Relaxed structures from a DFT study of an adlayer of CuCp on Cu(111)

They can include metastable forms and reference structures, such as a clean host or a free molecule. Learned potentials proposed many of the starting structures, and made any amorphous part.

A slab (C5Cu101H5), relaxed in rev-vdW-DF2 with the first 50 atoms held:
111
Lattice="12.7551 0 0 -6.3776 11.0463 0 0 0 25" pbc="T T F"
Cu 1.275 0.736 6
Cu 3.826 0.736 6
Cu 6.378 0.736 6
Cu 8.929 0.736 6
Cu 11.48 0.736 6
Cu 0 2.946 6
Cu 2.551 2.946 6
Cu 5.102 2.946 6
Cu 7.653 2.946 6
Cu 10.204 2.946 6
Cu -1.276 5.155 6
Cu 1.275 5.155 6
Cu 3.826 5.155 6
Cu 6.378 5.155 6
Cu 8.929 5.155 6
Cu -2.551 7.364 6
Cu 0 7.364 6
Cu 2.551 7.364 6
Cu 5.102 7.364 6
Cu 7.653 7.364 6
Cu -3.827 9.573 6
Cu -1.276 9.573 6
Cu 1.275 9.573 6
Cu 3.826 9.573 6
Cu 6.378 9.573 6
Cu 0 0 8.083
Cu 2.551 0 8.083
Cu 5.102 0 8.083
Cu 7.653 0 8.083
Cu 10.204 0 8.083
Cu -1.276 2.209 8.083
Cu 1.276 2.209 8.083
Cu 3.826 2.209 8.083
Cu 6.378 2.209 8.083
Cu 8.929 2.209 8.083
Cu -2.551 4.418 8.083
Cu 0 4.418 8.083
Cu 2.551 4.418 8.083
Cu 5.102 4.418 8.083
Cu 7.653 4.418 8.083
Cu -3.827 6.628 8.083
Cu -1.276 6.628 8.083
Cu 1.275 6.628 8.083
Cu 3.826 6.628 8.083
Cu 6.378 6.628 8.083
Cu -5.102 8.837 8.083
Cu -2.551 8.837 8.083
Cu 0 8.837 8.083
Cu 2.551 8.837 8.083
Cu 5.102 8.837 8.083
Cu 10.202 1.472 10.149
Cu -1.277 3.683 10.143
Cu 8.926 3.684 10.144
Cu -2.554 5.893 10.144
Cu 0 5.894 10.148
Cu 1.276 8.103 10.149
Cu 2.549 10.309 10.149
Cu -0.006 1.481 10.162
Cu 2.549 1.474 10.153
Cu 5.1 1.474 10.152
Cu 7.654 1.479 10.159
Cu 1.265 3.683 10.162
Cu 3.824 3.682 10.154
Cu 6.382 3.683 10.161
Cu 2.551 5.892 10.15
Cu 5.098 5.893 10.151
Cu 7.653 5.891 10.152
Cu -3.825 8.096 10.161
Cu -1.281 8.096 10.16
Cu 3.825 8.101 10.152
Cu 6.374 8.103 10.151
Cu -5.103 10.312 10.154
Cu -2.553 10.311 10.152
Cu -0.003 10.311 10.15
Cu 5.101 10.31 10.15
Cu 1.269 0.742 12.22
Cu 3.821 0.739 12.214
Cu 6.373 0.74 12.216
Cu 8.921 0.725 12.212
Cu 11.478 0.726 12.215
Cu 2.543 2.948 12.22
Cu 5.099 2.947 12.218
Cu 10.197 2.91 12.2
Cu -0.017 2.955 12.246
Cu 7.656 2.952 12.237
Cu -1.247 5.18 12.197
Cu 1.284 5.162 12.214
Cu 3.822 5.157 12.218
Cu 6.361 5.161 12.214
Cu 8.897 5.173 12.213
Cu -2.555 7.357 12.238
Cu 0.007 7.377 12.212
Cu 2.55 7.368 12.215
Cu 5.096 7.368 12.218
Cu 7.639 7.375 12.214
Cu -3.829 9.575 12.218
Cu -1.281 9.575 12.216
Cu 1.27 9.577 12.214
Cu 3.822 9.573 12.215
Cu 6.374 9.576 12.218
Cu -2.529 4.413 14.059
H -1.319 2.462 15.9
H 8.738 2.675 15.907
C -1.886 3.389 15.89
C 9.444 3.502 15.893
C -1.34 4.707 15.88
C 9.111 4.891 15.889
H -0.283 4.962 15.882
H 8.107 5.307 15.897
C -2.426 5.636 15.878
H -2.341 6.719 15.88

A slab (C5Cu101H5), relaxed in rev-vdW-DF2 with the first 50 atoms held:
111
Lattice="12.7551 0 0 -6.3776 11.0463 0 0 0 25" pbc="T T F"
Cu 1.275 0.736 6
Cu 3.826 0.736 6
Cu 6.378 0.736 6
Cu 8.929 0.736 6
Cu 11.48 0.736 6
Cu 0 2.946 6
Cu 2.551 2.946 6
Cu 5.102 2.946 6
Cu 7.653 2.946 6
Cu 10.204 2.946 6
Cu -1.276 5.155 6
Cu 1.275 5.155 6
Cu 3.826 5.155 6
Cu 6.378 5.155 6
Cu 8.929 5.155 6
Cu -2.551 7.364 6
Cu 0 7.364 6
Cu 2.551 7.364 6
Cu 5.102 7.364 6
Cu 7.653 7.364 6
Cu -3.827 9.573 6
Cu -1.276 9.573 6
Cu 1.275 9.573 6
Cu 3.826 9.573 6
Cu 6.378 9.573 6
Cu 0 0 8.083
Cu 2.551 0 8.083
Cu 5.102 0 8.083
Cu 7.653 0 8.083
Cu 10.204 0 8.083
Cu -1.276 2.209 8.083
Cu 1.276 2.209 8.083
Cu 3.826 2.209 8.083
Cu 6.378 2.209 8.083
Cu 8.929 2.209 8.083
Cu -2.551 4.418 8.083
Cu 0 4.418 8.083
Cu 2.551 4.418 8.083
Cu 5.102 4.418 8.083
Cu 7.653 4.418 8.083
Cu -3.827 6.628 8.083
Cu -1.276 6.628 8.083
Cu 1.275 6.628 8.083
Cu 3.826 6.628 8.083
Cu 6.378 6.628 8.083
Cu -5.102 8.837 8.083
Cu -2.551 8.837 8.083
Cu 0 8.837 8.083
Cu 2.551 8.837 8.083
Cu 5.102 8.837 8.083
Cu 10.202 1.472 10.149
Cu -1.277 3.683 10.142
Cu 8.926 3.684 10.144
Cu -2.554 5.893 10.144
Cu 0 5.894 10.148
Cu 1.276 8.103 10.149
Cu 2.549 10.309 10.149
Cu -0.006 1.481 10.162
Cu 2.549 1.474 10.153
Cu 5.1 1.474 10.152
Cu 7.654 1.48 10.159
Cu 1.266 3.683 10.162
Cu 3.824 3.682 10.154
Cu 6.382 3.683 10.161
Cu 2.551 5.892 10.15
Cu 5.098 5.893 10.151
Cu 7.653 5.891 10.152
Cu -3.825 8.096 10.161
Cu -1.281 8.096 10.159
Cu 3.826 8.101 10.152
Cu 6.374 8.103 10.151
Cu -5.103 10.312 10.154
Cu -2.553 10.311 10.152
Cu -0.003 10.312 10.15
Cu 5.101 10.31 10.15
Cu 1.27 0.743 12.22
Cu 3.821 0.74 12.214
Cu 6.373 0.74 12.216
Cu 8.921 0.725 12.212
Cu 11.478 0.726 12.215
Cu 2.543 2.948 12.22
Cu 5.099 2.947 12.218
Cu 10.197 2.909 12.199
Cu -0.017 2.956 12.245
Cu 7.657 2.953 12.238
Cu -1.247 5.18 12.196
Cu 1.284 5.162 12.214
Cu 3.822 5.157 12.218
Cu 6.362 5.161 12.214
Cu 8.897 5.173 12.213
Cu -2.555 7.358 12.237
Cu 0.007 7.377 12.211
Cu 2.55 7.368 12.215
Cu 5.096 7.368 12.218
Cu 7.64 7.375 12.214
Cu -3.829 9.576 12.218
Cu -1.28 9.576 12.216
Cu 1.27 9.577 12.214
Cu 3.822 9.573 12.215
Cu 6.374 9.577 12.218
Cu -2.528 4.41 14.057
H 10.896 2.206 15.89
H 8.347 3.115 15.91
C 10.59 3.249 15.883
C 9.243 3.729 15.893
H -0.207 4.348 15.87
C -1.294 4.379 15.873
C 9.284 5.157 15.892
C -2.101 5.559 15.876
H 8.424 5.821 15.905
H -1.735 6.582 15.878

A slab (C5Cu101H5), relaxed in rev-vdW-DF2 with the first 50 atoms held:
111
Lattice="12.7551 0 0 -6.3776 11.0463 0 0 0 25" pbc="T T F"
Cu 1.275 0.736 6
Cu 3.826 0.736 6
Cu 6.378 0.736 6
Cu 8.929 0.736 6
Cu 11.48 0.736 6
Cu 0 2.946 6
Cu 2.551 2.946 6
Cu 5.102 2.946 6
Cu 7.653 2.946 6
Cu 10.204 2.946 6
Cu -1.276 5.155 6
Cu 1.275 5.155 6
Cu 3.826 5.155 6
Cu 6.378 5.155 6
Cu 8.929 5.155 6
Cu -2.551 7.364 6
Cu 0 7.364 6
Cu 2.551 7.364 6
Cu 5.102 7.364 6
Cu 7.653 7.364 6
Cu -3.827 9.573 6
Cu -1.276 9.573 6
Cu 1.275 9.573 6
Cu 3.826 9.573 6
Cu 6.378 9.573 6
Cu 0 0 8.083
Cu 2.551 0 8.083
Cu 5.102 0 8.083
Cu 7.653 0 8.083
Cu 10.204 0 8.083
Cu -1.276 2.209 8.083
Cu 1.276 2.209 8.083
Cu 3.826 2.209 8.083
Cu 6.378 2.209 8.083
Cu 8.929 2.209 8.083
Cu -2.551 4.418 8.083
Cu 0 4.418 8.083
Cu 2.551 4.418 8.083
Cu 5.102 4.418 8.083
Cu 7.653 4.418 8.083
Cu -3.827 6.628 8.083
Cu -1.276 6.628 8.083
Cu 1.275 6.628 8.083
Cu 3.826 6.628 8.083
Cu 6.378 6.628 8.083
Cu -5.102 8.837 8.083
Cu -2.551 8.837 8.083
Cu 0 8.837 8.083
Cu 2.551 8.837 8.083
Cu 5.102 8.837 8.083
Cu 2.548 1.472 10.146
Cu 1.272 3.684 10.149
Cu 3.824 3.683 10.144
Cu 2.548 5.894 10.149
Cu 5.101 5.895 10.146
Cu -0.001 1.475 10.153
Cu 5.101 1.476 10.153
Cu 7.65 1.475 10.153
Cu 10.201 1.474 10.154
Cu -1.28 3.685 10.152
Cu 6.375 3.682 10.153
Cu 8.927 3.685 10.152
Cu -2.552 5.893 10.154
Cu 0.007 5.887 10.165
Cu 7.645 5.888 10.161
Cu -3.826 8.101 10.152
Cu -1.277 8.101 10.153
Cu 1.271 8.104 10.152
Cu 3.824 8.1 10.153
Cu 6.379 8.102 10.15
Cu -5.103 10.308 10.15
Cu -2.552 10.319 10.161
Cu -0.003 10.31 10.152
Cu 2.548 10.312 10.154
Cu 5.1 10.311 10.152
Cu 1.262 0.729 12.209
Cu 3.821 0.745 12.237
Cu 6.379 0.734 12.213
Cu 8.925 0.739 12.22
Cu 11.472 0.738 12.216
Cu -0.016 2.945 12.211
Cu 2.518 2.927 12.2
Cu 5.115 2.939 12.22
Cu 7.656 2.946 12.213
Cu 10.198 2.949 12.219
Cu -1.277 5.157 12.22
Cu 1.283 5.151 12.247
Cu 3.827 5.193 12.2
Cu 6.368 5.156 12.236
Cu 8.923 5.158 12.218
Cu -2.554 7.366 12.217
Cu -0.002 7.364 12.22
Cu 2.544 7.378 12.211
Cu 5.101 7.38 12.209
Cu 7.649 7.366 12.216
Cu -3.83 9.576 12.216
Cu -1.281 9.577 12.218
Cu 1.27 9.577 12.219
Cu 3.822 9.58 12.216
Cu 6.374 9.575 12.215
Cu 3.783 3.706 14.07
H 4.208 1.452 15.913
C 4.001 2.519 15.901
H 1.756 2.597 15.895
C 2.707 3.124 15.892
H 6.055 3.43 15.92
C 4.976 3.562 15.905
C 2.881 4.541 15.891
C 4.284 4.812 15.896
H 2.087 5.283 15.891
H 4.744 5.797 15.904

A slab (C5Cu101H5), relaxed in rev-vdW-DF2 with the first 50 atoms held:
111
Lattice="12.7551 0 0 -6.3776 11.0463 0 0 0 25" pbc="T T F"
Cu 1.275 0.736 6
Cu 3.826 0.736 6
Cu 6.378 0.736 6
Cu 8.929 0.736 6
Cu 11.48 0.736 6
Cu 0 2.946 6
Cu 2.551 2.946 6
Cu 5.102 2.946 6
Cu 7.653 2.946 6
Cu 10.204 2.946 6
Cu -1.276 5.155 6
Cu 1.275 5.155 6
Cu 3.826 5.155 6
Cu 6.378 5.155 6
Cu 8.929 5.155 6
Cu -2.551 7.364 6
Cu 0 7.364 6
Cu 2.551 7.364 6
Cu 5.102 7.364 6
Cu 7.653 7.364 6
Cu -3.827 9.573 6
Cu -1.276 9.573 6
Cu 1.275 9.573 6
Cu 3.826 9.573 6
Cu 6.378 9.573 6
Cu 0 0 8.083
Cu 2.551 0 8.083
Cu 5.102 0 8.083
Cu 7.653 0 8.083
Cu 10.204 0 8.083
Cu -1.276 2.209 8.083
Cu 1.276 2.209 8.083
Cu 3.826 2.209 8.083
Cu 6.378 2.209 8.083
Cu 8.929 2.209 8.083
Cu -2.551 4.418 8.083
Cu 0 4.418 8.083
Cu 2.551 4.418 8.083
Cu 5.102 4.418 8.083
Cu 7.653 4.418 8.083
Cu -3.827 6.628 8.083
Cu -1.276 6.628 8.083
Cu 1.275 6.628 8.083
Cu 3.826 6.628 8.083
Cu 6.378 6.628 8.083
Cu -5.102 8.837 8.083
Cu -2.551 8.837 8.083
Cu 0 8.837 8.083
Cu 2.551 8.837 8.083
Cu 5.102 8.837 8.083
Cu 3.823 3.682 10.147
Cu 2.548 5.893 10.149
Cu 5.1 5.893 10.144
Cu 3.823 8.103 10.148
Cu 6.377 8.104 10.146
Cu -0.002 1.474 10.152
Cu 2.55 1.472 10.15
Cu 5.101 1.482 10.161
Cu 7.65 1.473 10.152
Cu 10.201 1.475 10.154
Cu -1.278 3.684 10.154
Cu 1.274 3.685 10.153
Cu 6.377 3.685 10.153
Cu 8.925 3.684 10.153
Cu -2.552 5.894 10.152
Cu -0.005 5.894 10.153
Cu 7.65 5.891 10.153
Cu -3.835 8.097 10.161
Cu -1.276 8.102 10.153
Cu 1.282 8.097 10.165
Cu -5.101 10.312 10.15
Cu -2.551 10.31 10.152
Cu -0.002 10.31 10.153
Cu 2.546 10.313 10.152
Cu 5.099 10.31 10.153
Cu 1.272 0.739 12.215
Cu 3.823 0.739 12.216
Cu 6.372 0.74 12.218
Cu 8.923 0.74 12.219
Cu 11.475 0.743 12.216
Cu -0.008 2.947 12.216
Cu 2.537 2.939 12.209
Cu 7.654 2.943 12.213
Cu 10.2 2.948 12.22
Cu 5.097 2.954 12.237
Cu 3.795 5.137 12.204
Cu 6.39 5.147 12.22
Cu -1.281 5.158 12.219
Cu 1.26 5.155 12.211
Cu 8.932 5.155 12.213
Cu -2.557 7.367 12.218
Cu -0.002 7.366 12.22
Cu 2.557 7.361 12.246
Cu 5.101 7.403 12.199
Cu 7.643 7.365 12.238
Cu -3.831 9.575 12.216
Cu -1.279 9.575 12.216
Cu 1.273 9.574 12.22
Cu 3.819 9.588 12.211
Cu 6.377 9.59 12.209
Cu 5.068 5.922 14.072
H 4.37 3.76 15.939
H 6.943 4.599 15.916
C 4.705 4.793 15.915
C 6.063 5.237 15.905
H 2.776 5.947 15.919
C 3.863 5.948 15.906
C 6.06 6.664 15.884
C 4.7 7.104 15.885
H 6.939 7.305 15.878
H 4.364 8.138 15.88

A slab (C5Cu101H5), relaxed in rev-vdW-DF2 with the first 50 atoms held:
111
Lattice="12.7551 0 0 -6.3776 11.0463 0 0 0 25" pbc="T T F"
Cu 1.275 0.736 6
Cu 3.826 0.736 6
Cu 6.378 0.736 6
Cu 8.929 0.736 6
Cu 11.48 0.736 6
Cu 0 2.946 6
Cu 2.551 2.946 6
Cu 5.102 2.946 6
Cu 7.653 2.946 6
Cu 10.204 2.946 6
Cu -1.276 5.155 6
Cu 1.275 5.155 6
Cu 3.826 5.155 6
Cu 6.378 5.155 6
Cu 8.929 5.155 6
Cu -2.551 7.364 6
Cu 0 7.364 6
Cu 2.551 7.364 6
Cu 5.102 7.364 6
Cu 7.653 7.364 6
Cu -3.827 9.573 6
Cu -1.276 9.573 6
Cu 1.275 9.573 6
Cu 3.826 9.573 6
Cu 6.378 9.573 6
Cu 0 0 8.083
Cu 2.551 0 8.083
Cu 5.102 0 8.083
Cu 7.653 0 8.083
Cu 10.204 0 8.083
Cu -1.276 2.209 8.083
Cu 1.276 2.209 8.083
Cu 3.826 2.209 8.083
Cu 6.378 2.209 8.083
Cu 8.929 2.209 8.083
Cu -2.551 4.418 8.083
Cu 0 4.418 8.083
Cu 2.551 4.418 8.083
Cu 5.102 4.418 8.083
Cu 7.653 4.418 8.083
Cu -3.827 6.628 8.083
Cu -1.276 6.628 8.083
Cu 1.275 6.628 8.083
Cu 3.826 6.628 8.083
Cu 6.378 6.628 8.083
Cu -5.102 8.837 8.083
Cu -2.551 8.837 8.083
Cu 0 8.837 8.083
Cu 2.551 8.837 8.083
Cu 5.102 8.837 8.083
Cu 5.098 1.475 10.148
Cu 7.652 1.476 10.145
Cu -1.279 8.099 10.145
Cu -2.555 10.312 10.148
Cu -0.002 10.311 10.144
Cu -0.001 1.474 10.153
Cu 2.558 1.469 10.165
Cu 10.195 1.469 10.161
Cu -1.275 3.682 10.152
Cu 1.274 3.682 10.154
Cu 3.821 3.685 10.152
Cu 6.375 3.682 10.153
Cu 8.93 3.683 10.15
Cu -2.552 5.889 10.15
Cu -0.001 5.9 10.161
Cu 2.548 5.891 10.152
Cu 5.099 5.893 10.154
Cu 7.651 5.892 10.152
Cu -3.828 8.103 10.153
Cu 1.274 8.104 10.154
Cu 3.823 8.103 10.153
Cu 6.374 8.102 10.154
Cu -5.107 10.312 10.152
Cu 2.547 10.309 10.154
Cu 5.1 10.312 10.152
Cu 1.274 0.738 12.22
Cu 3.834 0.731 12.247
Cu 8.919 0.737 12.237
Cu 11.473 0.739 12.218
Cu 6.378 0.776 12.199
Cu -0.003 2.947 12.217
Cu 2.549 2.945 12.221
Cu 10.2 2.947 12.216
Cu 5.094 2.96 12.211
Cu 7.652 2.962 12.209
Cu -1.28 5.157 12.216
Cu 1.27 5.158 12.218
Cu 3.82 5.159 12.219
Cu 6.372 5.161 12.216
Cu 8.925 5.157 12.215
Cu -2.566 7.356 12.209
Cu -0.006 7.371 12.236
Cu 2.551 7.362 12.213
Cu 5.098 7.367 12.22
Cu 7.645 7.365 12.216
Cu -3.843 9.572 12.211
Cu -1.309 9.553 12.198
Cu 1.285 9.567 12.224
Cu 3.828 9.574 12.213
Cu 6.371 9.576 12.219
Cu -0.056 10.341 14.071
H 8.399 0.226 15.932
C 6.173 0.526 15.882
H 6.073 1.609 15.876
H -1.269 8.385 15.903
C -0.713 9.319 15.896
C 0.709 9.45 15.921
C -1.278 10.631 15.874
C 1.024 10.843 15.911
H -2.338 10.87 15.86
H 1.425 8.632 15.951

A slab (C10Cu102H10), relaxed in rev-vdW-DF2 with the first 50 atoms held:
122
Lattice="12.7551 0 0 -6.3776 11.0463 0 0 0 25" pbc="T T F"
Cu 1.275 0.736 6
Cu 3.826 0.736 6
Cu 6.378 0.736 6
Cu 8.929 0.736 6
Cu 11.48 0.736 6
Cu 0 2.946 6
Cu 2.551 2.946 6
Cu 5.102 2.946 6
Cu 7.653 2.946 6
Cu 10.204 2.946 6
Cu -1.276 5.155 6
Cu 1.275 5.155 6
Cu 3.826 5.155 6
Cu 6.378 5.155 6
Cu 8.929 5.155 6
Cu -2.551 7.364 6
Cu 0 7.364 6
Cu 2.551 7.364 6
Cu 5.102 7.364 6
Cu 7.653 7.364 6
Cu -3.827 9.573 6
Cu -1.276 9.573 6
Cu 1.275 9.573 6
Cu 3.826 9.573 6
Cu 6.378 9.573 6
Cu 0 0 8.083
Cu 2.551 0 8.083
Cu 5.102 0 8.083
Cu 7.653 0 8.083
Cu 10.204 0 8.083
Cu -1.276 2.209 8.083
Cu 1.276 2.209 8.083
Cu 3.826 2.209 8.083
Cu 6.378 2.209 8.083
Cu 8.929 2.209 8.083
Cu -2.551 4.418 8.083
Cu 0 4.418 8.083
Cu 2.551 4.418 8.083
Cu 5.102 4.418 8.083
Cu 7.653 4.418 8.083
Cu -3.827 6.628 8.083
Cu -1.276 6.628 8.083
Cu 1.275 6.628 8.083
Cu 3.826 6.628 8.083
Cu 6.378 6.628 8.083
Cu -5.102 8.837 8.083
Cu -2.551 8.837 8.083
Cu 0 8.837 8.083
Cu 2.551 8.837 8.083
Cu 5.102 8.837 8.083
Cu 5.104 1.477 10.145
Cu 7.652 1.477 10.143
Cu 10.205 1.47 10.149
Cu -1.277 3.679 10.144
Cu 3.825 3.684 10.149
Cu 6.376 3.684 10.149
Cu -0.001 5.899 10.139
Cu 2.549 5.895 10.15
Cu 1.27 8.107 10.147
Cu 6.363 8.109 10.127
Cu -5.106 10.311 10.127
Cu -2.555 10.313 10.149
Cu -0.002 10.31 10.146
Cu 5.095 10.314 10.144
Cu -0.002 1.469 10.152
Cu 2.544 1.471 10.159
Cu 1.273 3.679 10.155
Cu 8.925 3.708 10.171
Cu -2.564 5.909 10.196
Cu 5.101 5.896 10.15
Cu 7.66 5.883 10.159
Cu -3.818 8.094 10.181
Cu -1.303 8.091 10.19
Cu 3.823 8.111 10.16
Cu 2.549 10.314 10.156
Cu 1.296 0.749 12.226
Cu 6.378 0.744 12.215
Cu 8.913 0.746 12.212
Cu 11.455 0.747 12.225
Cu 3.842 0.754 12.21
Cu 0.002 2.94 12.222
Cu 5.097 2.949 12.216
Cu 7.641 2.942 12.21
Cu 10.199 2.946 12.187
Cu 2.555 2.957 12.213
Cu -1.239 5.139 12.168
Cu 6.351 5.144 12.208
Cu 1.28 5.157 12.217
Cu 3.816 5.159 12.216
Cu 0.009 7.368 12.2
Cu 2.542 7.371 12.218
Cu 5.075 7.362 12.22
Cu 7.589 7.352 12.151
Cu -3.812 9.612 12.193
Cu -1.266 9.596 12.21
Cu 1.27 9.58 12.218
Cu 3.811 9.585 12.232
Cu 6.345 9.565 12.192
Cu 8.912 5.168 12.306
Cu -2.565 7.387 12.408
Cu -5.086 8.839 14.109
Cu -6.348 11.002 14.15
H 9.701 4.731 14.416
C 9.299 5.737 14.577
C -2.654 6.936 14.626
H -1.561 6.941 14.639
C 8.039 6.018 15.141
H -0.733 2.633 15.176
H 7.22 5.31 15.256
C -3.441 7.939 15.285
H 10.233 0.629 15.517
C -0.506 1.623 15.51
C 8.04 7.366 15.6
C 11.303 0.568 15.699
H -3.035 8.878 15.663
H 1.712 1.702 15.842
C 0.785 1.135 15.868
C 5.631 10.473 16.166
H 7.287 7.788 16.267
C -5.735 10.82 16.27
H 5.189 9.512 16.418
H -4.946 10.197 16.682

A slab (C10Cu102H10), relaxed in rev-vdW-DF2 with the first 50 atoms held:
122
Lattice="12.7551 0 0 -6.3776 11.0463 0 0 0 25" pbc="T T F"
Cu 1.275 0.736 6
Cu 3.826 0.736 6
Cu 6.378 0.736 6
Cu 8.929 0.736 6
Cu 11.48 0.736 6
Cu 0 2.946 6
Cu 2.551 2.946 6
Cu 5.102 2.946 6
Cu 7.653 2.946 6
Cu 10.204 2.946 6
Cu -1.276 5.155 6
Cu 1.275 5.155 6
Cu 3.826 5.155 6
Cu 6.378 5.155 6
Cu 8.929 5.155 6
Cu -2.551 7.364 6
Cu 0 7.364 6
Cu 2.551 7.364 6
Cu 5.102 7.364 6
Cu 7.653 7.364 6
Cu -3.827 9.573 6
Cu -1.276 9.573 6
Cu 1.275 9.573 6
Cu 3.826 9.573 6
Cu 6.378 9.573 6
Cu 0 0 8.083
Cu 2.551 0 8.083
Cu 5.102 0 8.083
Cu 7.653 0 8.083
Cu 10.204 0 8.083
Cu -1.276 2.209 8.083
Cu 1.276 2.209 8.083
Cu 3.826 2.209 8.083
Cu 6.378 2.209 8.083
Cu 8.929 2.209 8.083
Cu -2.551 4.418 8.083
Cu 0 4.418 8.083
Cu 2.551 4.418 8.083
Cu 5.102 4.418 8.083
Cu 7.653 4.418 8.083
Cu -3.827 6.628 8.083
Cu -1.276 6.628 8.083
Cu 1.275 6.628 8.083
Cu 3.826 6.628 8.083
Cu 6.378 6.628 8.083
Cu -5.102 8.837 8.083
Cu -2.551 8.837 8.083
Cu 0 8.837 8.083
Cu 2.551 8.837 8.083
Cu 5.102 8.837 8.083
Cu -0.006 1.477 10.143
Cu 2.537 1.482 10.125
Cu 10.207 1.474 10.148
Cu 6.376 3.684 10.149
Cu 8.925 3.681 10.143
Cu -2.552 5.894 10.146
Cu -0.008 5.893 10.147
Cu 2.547 5.891 10.15
Cu 5.1 5.892 10.149
Cu 7.65 5.889 10.146
Cu 1.269 8.097 10.139
Cu -5.105 10.312 10.127
Cu 2.553 10.313 10.143
Cu 5.114 1.472 10.158
Cu 7.63 1.464 10.171
Cu -1.279 3.682 10.156
Cu 1.265 3.68 10.16
Cu 3.823 3.682 10.15
Cu -3.831 8.103 10.15
Cu -1.281 8.13 10.19
Cu 3.829 8.104 10.155
Cu 6.377 8.11 10.161
Cu -2.54 10.306 10.181
Cu -0.022 10.313 10.196
Cu 5.105 10.314 10.153
Cu 3.808 0.8 12.148
Cu 8.927 0.741 12.186
Cu 1.27 0.77 12.186
Cu 11.458 0.753 12.223
Cu -0.016 2.953 12.233
Cu 2.541 2.971 12.22
Cu 5.101 2.975 12.208
Cu 7.651 2.959 12.21
Cu 10.188 2.955 12.211
Cu -1.283 5.157 12.218
Cu 1.266 5.16 12.218
Cu 3.819 5.163 12.216
Cu 6.373 5.159 12.216
Cu 8.922 5.152 12.215
Cu -2.565 7.346 12.21
Cu 7.646 7.345 12.212
Cu 0.001 7.355 12.2
Cu 2.552 7.359 12.217
Cu 5.096 7.357 12.214
Cu -3.851 9.544 12.196
Cu 1.309 9.55 12.167
Cu 3.833 9.575 12.222
Cu 6.377 9.556 12.235
Cu 6.359 0.745 12.307
Cu -1.302 9.575 12.407
Cu -3.813 11.043 14.108
Cu 0.061 0.028 14.151
H 7.153 0.239 14.41
C 6.077 0.107 14.569
H -0.439 8.914 14.647
C -0.963 9.872 14.629
C 5.222 1.079 15.126
H 5.447 2.139 15.235
H 3.747 10.465 15.217
C -2.221 10.082 15.287
H 10.99 1.972 15.471
C 4.74 10.774 15.535
C 4.043 0.431 15.59
C 11.571 1.077 15.68
H -2.843 9.275 15.678
H 5.768 8.817 15.925
C 5.804 9.904 15.913
C 0.159 1.041 16.138
H 3.307 0.894 16.25
C -5.834 10.712 16.282
H 0.78 1.907 16.356
H -4.901 10.346 16.703

A slab (C10Cu102H10), relaxed in rev-vdW-DF2 with the first 50 atoms held:
122
Lattice="12.7551 0 0 -6.3776 11.0463 0 0 0 25" pbc="T T F"
Cu 1.275 0.736 6
Cu 3.826 0.736 6
Cu 6.378 0.736 6
Cu 8.929 0.736 6
Cu 11.48 0.736 6
Cu 0 2.946 6
Cu 2.551 2.946 6
Cu 5.102 2.946 6
Cu 7.653 2.946 6
Cu 10.204 2.946 6
Cu -1.276 5.155 6
Cu 1.275 5.155 6
Cu 3.826 5.155 6
Cu 6.378 5.155 6
Cu 8.929 5.155 6
Cu -2.551 7.364 6
Cu 0 7.364 6
Cu 2.551 7.364 6
Cu 5.102 7.364 6
Cu 7.653 7.364 6
Cu -3.827 9.573 6
Cu -1.276 9.573 6
Cu 1.275 9.573 6
Cu 3.826 9.573 6
Cu 6.378 9.573 6
Cu 0 0 8.083
Cu 2.551 0 8.083
Cu 5.102 0 8.083
Cu 7.653 0 8.083
Cu 10.204 0 8.083
Cu -1.276 2.209 8.083
Cu 1.276 2.209 8.083
Cu 3.826 2.209 8.083
Cu 6.378 2.209 8.083
Cu 8.929 2.209 8.083
Cu -2.551 4.418 8.083
Cu 0 4.418 8.083
Cu 2.551 4.418 8.083
Cu 5.102 4.418 8.083
Cu 7.653 4.418 8.083
Cu -3.827 6.628 8.083
Cu -1.276 6.628 8.083
Cu 1.275 6.628 8.083
Cu 3.826 6.628 8.083
Cu 6.378 6.628 8.083
Cu -5.102 8.837 8.083
Cu -2.551 8.837 8.083
Cu 0 8.837 8.083
Cu 2.551 8.837 8.083
Cu 5.102 8.837 8.083
Cu -0.007 1.477 10.143
Cu 2.537 1.483 10.124
Cu 10.208 1.474 10.149
Cu 6.376 3.684 10.149
Cu 8.925 3.682 10.143
Cu -2.552 5.894 10.147
Cu -0.008 5.894 10.147
Cu 2.547 5.891 10.15
Cu 5.1 5.892 10.149
Cu 7.651 5.889 10.146
Cu 1.269 8.098 10.139
Cu -5.104 10.312 10.127
Cu 2.553 10.313 10.143
Cu 5.115 1.472 10.157
Cu 7.631 1.464 10.172
Cu -1.279 3.683 10.156
Cu 1.266 3.681 10.16
Cu 3.823 3.681 10.151
Cu -3.831 8.104 10.152
Cu -1.281 8.13 10.191
Cu 3.829 8.104 10.155
Cu 6.376 8.109 10.16
Cu -2.541 10.305 10.181
Cu -0.022 10.313 10.196
Cu 5.105 10.314 10.152
Cu 3.808 0.801 12.144
Cu 8.929 0.742 12.186
Cu 1.27 0.771 12.186
Cu 11.461 0.753 12.226
Cu -0.016 2.955 12.232
Cu 2.541 2.971 12.221
Cu 5.101 2.975 12.208
Cu 7.653 2.96 12.209
Cu 10.189 2.955 12.211
Cu -1.283 5.158 12.218
Cu 1.266 5.161 12.218
Cu 3.819 5.163 12.217
Cu 6.373 5.16 12.216
Cu 8.923 5.153 12.215
Cu -2.565 7.348 12.211
Cu 7.646 7.345 12.211
Cu 0.001 7.356 12.201
Cu 2.552 7.359 12.217
Cu 5.096 7.357 12.214
Cu -3.852 9.547 12.2
Cu 1.309 9.55 12.167
Cu 3.834 9.575 12.222
Cu 6.377 9.553 12.23
Cu 6.362 0.745 12.308
Cu -1.302 9.576 12.409
Cu 0.069 0.011 14.15
Cu 2.571 0.012 14.108
H 7.181 0.225 14.408
C 6.103 0.114 14.56
C -0.958 9.892 14.636
H -0.451 8.925 14.661
C 5.261 1.108 15.102
H 5.504 2.165 15.198
H 3.81 10.272 15.233
C -2.213 10.13 15.292
H 10.863 1.839 15.443
C 4.778 10.657 15.544
C 4.073 0.485 15.572
C 11.509 0.993 15.664
H -2.843 9.337 15.698
C 5.903 9.874 15.935
H 5.947 8.788 15.966
C 0.097 1.063 16.12
H 3.339 0.972 16.218
H 0.655 1.976 16.319
C -5.796 10.768 16.287
H -4.842 10.48 16.72
